Relaxed crystal structures

V3S (I-42m), relaxed in r2SCAN+rVV10:
{"group": "I-42m", "cell": {"a": 9.374, "c": 4.515}, "sites": [["V", "8f", 0.3578, 0, 0], ["V", "8i", 0.0913, 0.0913, 0.2381], ["V", "8i", 0.2003, 0.2003, 0.7407], ["S", "8g", 0.2882, 0, 0.5]]}

Zr3Ir (I-42m), relaxed in r2SCAN+rVV10:
{"group": "I-42m", "cell": {"a": 10.735, "c": 5.712}, "sites": [["Zr", "8f", 0.354, 0, 0], ["Zr", "8i", 0.0958, 0.0958, 0.2386], ["Zr", "8i", 0.2056, 0.2056, 0.7462], ["Ir", "8g", 0.2923, 0, 0.5]]}

Cs3Te (I-42m), relaxed in r2SCAN+rVV10:
{"group": "I-42m", "cell": {"a": 15.414, "c": 8.131}, "sites": [["Cs", "8f", 0.3586, 0, 0], ["Cs", "8i", 0.0982, 0.0982, 0.2795], ["Cs", "8i", 0.2063, 0.2063, 0.7093], ["Te", "8g", 0.294, 0, 0.5]]}

Sr3Pb (I-42m), relaxed in r2SCAN+rVV10:
{"group": "I-42m", "cell": {"a": 13.809, "c": 7.226}, "sites": [["Sr", "8f", 0.3575, 0, 0], ["Sr", "8i", 0.0969, 0.0969, 0.2549], ["Sr", "8i", 0.2008, 0.2008, 0.7239], ["Pb", "8g", 0.2923, 0, 0.5]]}

Zr3Sb (I-42m), relaxed in r2SCAN+rVV10:
{"group": "I-42m", "cell": {"a": 11.331, "c": 5.708}, "sites": [["Zr", "8f", 0.3533, 0, 0], ["Zr", "8i", 0.0924, 0.0924, 0.211], ["Zr", "8i", 0.2066, 0.2066, 0.7671], ["Sb", "8g", 0.2884, 0, 0.5]]}

Zr3Ge (I-42m), relaxed in r2SCAN+rVV10:
{"group": "I-42m", "cell": {"a": 11.069, "c": 5.46}, "sites": [["Zr", "8f", 0.3579, 0, 0], ["Zr", "8i", 0.093, 0.093, 0.2301], ["Zr", "8i", 0.2061, 0.2061, 0.7511], ["Ge", "8g", 0.2911, 0, 0.5]]}

La3Ga (I-42m), relaxed in r2SCAN+rVV10:
{"group": "I-42m", "cell": {"a": 12.484, "c": 6.464}, "sites": [["La", "8f", 0.3552, 0, 0], ["La", "8i", 0.1011, 0.1011, 0.2671], ["La", "8i", 0.1954, 0.1954, 0.7556], ["Ga", "8g", 0.2985, 0, 0.5]]}

Pd3Se (I-42m), relaxed in r2SCAN+rVV10:
{"group": "I-42m", "cell": {"a": 10.124, "c": 4.915}, "sites": [["Pd", "8f", 0.3567, 0, 0], ["Pd", "8i", 0.0964, 0.0964, 0.2204], ["Pd", "8i", 0.1971, 0.1971, 0.7385], ["Se", "8g", 0.2787, 0, 0.5]]}

K2TlPb (I-42m), relaxed in r2SCAN+rVV10:
{"group": "I-42m", "cell": {"a": 13.064, "c": 7.024}, "sites": [["Tl", "8f", 0.3547, 0, 0], ["K", "8i", 0.1026, 0.1026, 0.2461], ["K", "8i", 0.2083, 0.2083, 0.7763], ["Pb", "8g", 0.314, 0, 0.5]]}
